Relaxed structures: Pm-3m HoHg(100) on Fm-3m LiF(100)

5 cells of HoHg(100) on 8 of LiF(100), with [02-1] along [001]; the film is strained by −3.1% and −3.1% in the plane and +4.2% along its normal. The learned potential PET-MAD placed the film on the substrate, for up to three pairs of terminations. DFT then relaxed up to 6 Å on each side of the interface, with the rest of the substrate held and the rest of the film rigid, and the same atoms of each slab alone.

The interface (72 F, 20 Hg, 20 Ho and 72 Li atoms), relaxed in r2SCAN+rVV10:
184
Lattice="5.6093 5.6093 0 -5.6093 5.6093 0 0 0 46.08" pbc="T T F"
F -1.398 1.402 6.835
F -4.202 4.207 6.835
F -1.398 4.207 6.835
F 1.407 4.207 6.835
F -4.202 7.011 6.835
F -1.398 7.011 6.835
F 1.407 7.011 6.835
F -1.398 9.816 6.835
Li -2.803 2.803 6.918
Li 0.002 2.803 6.918
Li -5.608 5.607 6.918
Li -2.803 5.607 6.918
Li 0.002 5.607 6.918
Li 2.806 5.607 6.918
Li -2.803 8.412 6.918
Li 0.002 8.412 6.918
Li -1.398 1.404 8.851
F -2.802 2.804 8.862
F 0.003 2.804 8.862
Li -4.203 4.209 8.851
Li -1.398 4.209 8.851
Li 1.407 4.209 8.851
F -5.607 5.609 8.862
F -2.802 5.609 8.862
F 0.003 5.609 8.862
F 2.807 5.609 8.862
Li -4.203 7.013 8.851
Li -1.398 7.013 8.851
Li 1.407 7.013 8.851
F -2.802 8.413 8.862
F 0.003 8.413 8.862
Li -1.398 9.818 8.851
Li 0 0 10.851
F -1.402 1.402 10.851
F 1.402 1.402 10.851
Li -2.805 2.805 10.851
Li 0 2.805 10.851
Li 2.805 2.805 10.851
F -4.207 4.207 10.851
F -1.402 4.207 10.851
F 1.402 4.207 10.851
F 4.207 4.207 10.851
Li -2.805 5.609 10.851
Li 0 5.609 10.851
Li 2.805 5.609 10.851
F -1.402 7.012 10.851
F 1.402 7.012 10.851
Li 0 8.414 10.851
F 0 0 12.834
Li -1.402 1.402 12.834
Li 1.402 1.402 12.834
F -2.805 2.805 12.834
F 0 2.805 12.834
F 2.805 2.805 12.834
Li -4.207 4.207 12.834
Li -1.402 4.207 12.834
Li 1.402 4.207 12.834
Li 4.207 4.207 12.834
F -2.805 5.609 12.834
F 0 5.609 12.834
F 2.805 5.609 12.834
Li -1.402 7.012 12.834
Li 1.402 7.012 12.834
F 0 8.414 12.834
Li 0 0 14.817
F -1.402 1.402 14.817
F 1.402 1.402 14.817
Li -2.805 2.805 14.817
Li 0 2.805 14.817
Li 2.805 2.805 14.817
F -4.207 4.207 14.817
F -1.402 4.207 14.817
F 1.402 4.207 14.817
F 4.207 4.207 14.817
Li -2.805 5.609 14.817
Li 0 5.609 14.817
Li 2.805 5.609 14.817
F -1.402 7.012 14.817
F 1.402 7.012 14.817
Li 0 8.414 14.817
F 0 0 16.801
Li -1.402 1.402 16.801
Li 1.402 1.402 16.801
F -2.805 2.805 16.801
F 0 2.805 16.801
F 2.805 2.805 16.801
Li -4.207 4.207 16.801
Li -1.402 4.207 16.801
Li 1.402 4.207 16.801
Li 4.207 4.207 16.801
F -2.805 5.609 16.801
F 0 5.609 16.801
F 2.805 5.609 16.801
Li -1.402 7.012 16.801
Li 1.402 7.012 16.801
F 0 8.414 16.801
Li 0 0 18.793
F -1.393 1.393 18.791
F 1.411 1.411 18.787
Li -2.804 2.805 18.794
Li -0.004 2.804 18.8
Li 2.804 2.804 18.757
F -4.215 4.216 18.79
F -1.393 4.215 18.79
F 1.411 4.198 18.787
F 4.198 4.198 18.786
Li -2.805 5.605 18.799
Li 0 5.609 18.793
Li 2.805 5.613 18.799
F -1.411 7.02 18.786
F 1.393 7.003 18.79
Li 0.004 8.414 18.798
Li 1.422 1.429 20.737
F -2.804 2.804 20.724
Li 1.43 4.188 20.736
Li -1.429 7.031 20.735
Li -1.421 9.788 20.735
F 0 -0.001 20.829
F 0.075 2.804 20.785
Li -4.219 4.227 20.782
Li -1.383 4.22 20.782
F 2.804 5.535 20.784
F 0 5.609 20.829
F -2.803 5.683 20.782
Li 1.381 7.001 20.781
Li 4.219 6.99 20.782
F -0.074 8.415 20.78
F 2.805 2.805 20.951
Li -2.803 2.806 22.641
F -1.358 4.199 22.645
F -4.198 4.251 22.644
F 1.357 7.019 22.643
F 4.2 6.966 22.645
Li -0.003 5.612 22.921
Li -0.001 11.214 22.921
Li -0.34 2.788 23.218
Li -2.791 5.266 23.229
Li 2.788 5.954 23.218
Li 0.349 8.427 23.232
Li -2.8 8.416 23.625
F 1.107 1.653 23.684
F 1.658 4.506 23.686
F -1.648 6.712 23.685
F -1.099 9.566 23.688
Ho 0.578 1.634 25.959
Ho 1.638 5.041 25.959
Ho -1.625 6.184 25.961
Ho -0.565 9.587 25.962
Ho -2.801 2.808 26.278
Hg -2.8 8.417 27.653
Hg -0.466 3.945 27.829
Hg -3.937 5.141 27.832
Hg 3.95 6.085 27.827
Hg 0.479 7.276 27.834
Ho 0.559 1.714 29.713
Ho -2.798 2.807 29.716
Ho 1.718 5.058 29.712
Ho -1.705 6.166 29.714
Ho -0.547 9.511 29.712
Hg -0.555 3.929 31.556
Hg -3.92 5.051 31.556
Hg 3.933 6.173 31.556
Hg 0.567 7.295 31.556
Hg -2.798 8.417 31.556
Ho 0.567 1.686 33.462
Ho -2.798 2.808 33.462
Ho 1.689 5.051 33.462
Ho -1.676 6.173 33.462
Ho -0.555 9.539 33.462
Hg -0.55 3.936 35.427
Hg -3.916 5.057 35.427
Hg 3.937 6.179 35.427
Hg 0.572 7.301 35.427
Hg -2.794 8.423 35.427
Ho 0.569 1.683 37.358
Ho -2.797 2.805 37.358
Ho 1.69 5.049 37.358
Ho -1.675 6.17 37.358
Ho -0.553 9.536 37.358
Hg -0.553 3.926 39.136
Hg -3.919 5.048 39.136
Hg 3.934 6.17 39.136
Hg 0.569 7.292 39.136
Hg -2.797 8.414 39.136

The strained slab of Pm-3m HoHg(100) alone (20 Hg and 20 Ho atoms), relaxed in r2SCAN+rVV10:
40
Lattice="5.6093 5.6093 0 -5.6093 5.6093 0 0 0 26.88" pbc="T T F"
Ho 0.578 1.688 7.02
Ho -2.789 2.811 7.021
Ho 1.699 5.056 7.021
Ho -1.666 6.177 7.022
Ho -0.546 9.541 7.019
Hg -0.544 3.933 8.774
Hg -3.912 5.056 8.775
Hg 3.944 6.178 8.776
Hg 0.577 7.301 8.777
Hg -2.789 8.423 8.777
Ho 0.577 1.69 10.695
Ho -2.788 2.811 10.694
Ho 1.698 5.055 10.694
Ho -1.667 6.176 10.694
Ho -0.545 9.543 10.695
Hg -0.545 3.933 12.547
Hg -3.911 5.055 12.547
Hg 3.942 6.177 12.547
Hg 0.577 7.299 12.547
Hg -2.789 8.421 12.547
Ho 0.577 1.69 14.453
Ho -2.789 2.812 14.453
Ho 1.699 5.055 14.453
Ho -1.667 6.177 14.453
Ho -0.545 9.543 14.453
Hg -0.541 3.939 16.419
Hg -3.906 5.061 16.419
Hg 3.947 6.183 16.419
Hg 0.581 7.305 16.419
Hg -2.784 8.427 16.419
Ho 0.578 1.687 18.35
Ho -2.788 2.809 18.35
Ho 1.7 5.053 18.35
Ho -1.666 6.174 18.35
Ho -0.544 9.54 18.35
Hg -0.543 3.93 20.128
Hg -3.909 5.052 20.128
Hg 3.944 6.174 20.128
Hg 0.578 7.296 20.128
Hg -2.787 8.418 20.128

The interface (72 F, 20 Hg, 20 Ho and 72 Li atoms), relaxed in r2SCAN+rVV10:
184
Lattice="5.6093 5.6093 0 -5.6093 5.6093 0 0 0 46.08" pbc="T T F"
F -1.398 1.402 6.903
F -4.202 4.207 6.903
F -1.398 4.207 6.903
F 1.407 4.207 6.903
F -4.202 7.011 6.903
F -1.398 7.011 6.903
F 1.407 7.011 6.903
F -1.398 9.816 6.903
Li -2.803 2.803 6.985
Li 0.002 2.803 6.985
Li -5.608 5.607 6.985
Li -2.803 5.607 6.985
Li 0.002 5.607 6.985
Li 2.806 5.607 6.985
Li -2.803 8.412 6.985
Li 0.002 8.412 6.985
Li -1.398 1.404 8.919
F -2.802 2.804 8.93
F 0.003 2.804 8.93
Li -4.203 4.209 8.919
Li -1.398 4.209 8.919
Li 1.407 4.209 8.919
F -5.607 5.609 8.93
F -2.802 5.609 8.93
F 0.003 5.609 8.93
F 2.807 5.609 8.93
Li -4.203 7.013 8.919
Li -1.398 7.013 8.919
Li 1.407 7.013 8.919
F -2.802 8.413 8.93
F 0.003 8.413 8.93
Li -1.398 9.818 8.919
Li 0 0 10.919
F -1.402 1.402 10.919
F 1.402 1.402 10.919
Li -2.805 2.805 10.919
Li 0 2.805 10.919
Li 2.805 2.805 10.919
F -4.207 4.207 10.919
F -1.402 4.207 10.919
F 1.402 4.207 10.919
F 4.207 4.207 10.919
Li -2.805 5.609 10.919
Li 0 5.609 10.919
Li 2.805 5.609 10.919
F -1.402 7.012 10.919
F 1.402 7.012 10.919
Li 0 8.414 10.919
F 0 0 12.902
Li -1.402 1.402 12.902
Li 1.402 1.402 12.902
F -2.805 2.805 12.902
F 0 2.805 12.902
F 2.805 2.805 12.902
Li -4.207 4.207 12.902
Li -1.402 4.207 12.902
Li 1.402 4.207 12.902
Li 4.207 4.207 12.902
F -2.805 5.609 12.902
F 0 5.609 12.902
F 2.805 5.609 12.902
Li -1.402 7.012 12.902
Li 1.402 7.012 12.902
F 0 8.414 12.902
Li 0 0 14.885
F -1.402 1.402 14.885
F 1.402 1.402 14.885
Li -2.805 2.805 14.885
Li 0 2.805 14.885
Li 2.805 2.805 14.885
F -4.207 4.207 14.885
F -1.402 4.207 14.885
F 1.402 4.207 14.885
F 4.207 4.207 14.885
Li -2.805 5.609 14.885
Li 0 5.609 14.885
Li 2.805 5.609 14.885
F -1.402 7.012 14.885
F 1.402 7.012 14.885
Li 0 8.414 14.885
F 0 0 16.868
Li -1.402 1.402 16.868
Li 1.402 1.402 16.868
F -2.805 2.805 16.868
F 0 2.805 16.868
F 2.805 2.805 16.868
Li -4.207 4.207 16.868
Li -1.402 4.207 16.868
Li 1.402 4.207 16.868
Li 4.207 4.207 16.868
F -2.805 5.609 16.868
F 0 5.609 16.868
F 2.805 5.609 16.868
Li -1.402 7.012 16.868
Li 1.402 7.012 16.868
F 0 8.414 16.868
F -1.401 1.401 18.856
F 1.404 1.404 18.859
Li 0.001 2.806 18.855
Li 2.805 2.806 18.857
F -1.403 4.209 18.856
F 1.405 4.208 18.858
Li -2.808 5.611 18.856
Li -0.003 5.611 18.858
Li 2.804 5.608 18.855
Li 5.608 5.607 18.856
F -1.404 7.014 18.86
F 1.401 7.012 18.858
Li -0.002 8.414 18.856
Li 2.803 8.413 18.853
F -1.401 9.815 18.86
F 1.4 9.816 18.858
Li -1.399 1.399 20.848
F 0.003 2.809 20.838
Li -1.406 4.211 20.847
F -5.607 5.607 20.85
F -2.809 5.613 20.848
F -0.003 5.613 20.847
F 2.809 5.607 20.849
F 2.803 8.412 20.835
Li 1.402 1.406 20.857
F 2.807 2.808 20.861
Li 1.406 4.209 20.858
Li -1.411 7.016 20.862
Li 1.398 7.009 20.854
F -0.004 8.412 20.858
Li -1.399 9.812 20.863
Li 1.398 9.814 20.856
Li 0.012 0.013 22.821
F -1.397 1.408 22.835
Li -2.79 2.79 22.777
Li -0.014 2.826 22.788
Li 2.791 2.814 22.85
F -1.409 4.205 22.831
Li -2.821 5.592 22.814
Li -0.015 5.603 22.81
Li 2.817 5.624 22.815
Li 0.018 8.401 22.841
F 1.395 1.412 22.861
F 1.401 4.219 22.86
F -1.413 7.005 22.884
F 1.404 7.006 22.851
F -1.392 9.819 22.889
F 1.407 9.809 22.854
Hg 0.3 2.111 25.83
Hg -3.094 3.26 25.832
Hg 1.408 5.491 25.822
Hg -1.95 6.623 25.825
Hg -0.844 9.972 25.824
Ho 2.53 3.252 27.616
Ho -0.837 4.367 27.595
Ho -4.202 5.49 27.611
Ho 3.654 6.616 27.597
Ho 0.286 7.731 27.614
Hg 0.285 2.132 29.539
Hg -3.076 3.248 29.538
Hg 1.408 5.494 29.539
Hg -1.96 6.612 29.546
Hg -0.835 9.984 29.547
Ho 2.53 3.248 31.499
Ho -0.836 4.37 31.499
Ho -4.201 5.492 31.499
Ho 3.652 6.614 31.499
Ho 0.286 7.736 31.499
Hg 0.286 2.127 33.405
Hg -3.079 3.248 33.405
Hg 1.408 5.492 33.405
Hg -1.958 6.614 33.405
Hg -0.836 9.98 33.405
Ho 2.531 3.246 35.335
Ho -0.835 4.367 35.335
Ho -4.2 5.489 35.335
Ho 3.652 6.611 35.335
Ho 0.287 7.733 35.335
Hg 0.286 2.128 37.358
Hg -3.079 3.25 37.358
Hg 1.408 5.494 37.358
Hg -1.957 6.615 37.358
Hg -0.835 9.981 37.358
Ho 2.53 3.243 39.202
Ho -0.835 4.364 39.202
Ho -4.201 5.486 39.202
Ho 3.652 6.608 39.202
Ho 0.287 7.73 39.202

The strained slab of Pm-3m HoHg(100) alone (20 Hg and 20 Ho atoms), relaxed in r2SCAN+rVV10:
40
Lattice="5.6093 5.6093 0 -5.6093 5.6093 0 0 0 26.88" pbc="T T F"
Hg 0.292 2.129 6.745
Hg -3.08 3.247 6.745
Hg 1.41 5.491 6.748
Hg -1.954 6.617 6.748
Hg -0.835 9.972 6.747
Ho 2.531 3.248 8.532
Ho -0.835 4.37 8.525
Ho -4.201 5.492 8.525
Ho 3.656 6.615 8.523
Ho 0.29 7.735 8.533
Hg 0.285 2.131 10.467
Hg -3.076 3.256 10.467
Hg 1.41 5.498 10.465
Hg -1.958 6.617 10.464
Hg -0.836 9.987 10.465
Ho 2.53 3.25 12.432
Ho -0.835 4.372 12.432
Ho -4.201 5.493 12.432
Ho 3.652 6.615 12.432
Ho 0.286 7.737 12.432
Hg 0.286 2.128 14.338
Hg -3.079 3.25 14.338
Hg 1.408 5.493 14.338
Hg -1.957 6.615 14.338
Hg -0.835 9.981 14.338
Ho 2.531 3.247 16.268
Ho -0.835 4.369 16.268
Ho -4.2 5.49 16.268
Ho 3.653 6.612 16.268
Ho 0.287 7.734 16.268
Hg 0.287 2.129 18.291
Hg -3.079 3.251 18.291
Hg 1.409 5.495 18.291
Hg -1.957 6.617 18.291
Hg -0.835 9.982 18.291
Ho 2.531 3.244 20.135
Ho -0.835 4.366 20.135
Ho -4.2 5.488 20.135
Ho 3.653 6.609 20.135
Ho 0.287 7.731 20.135
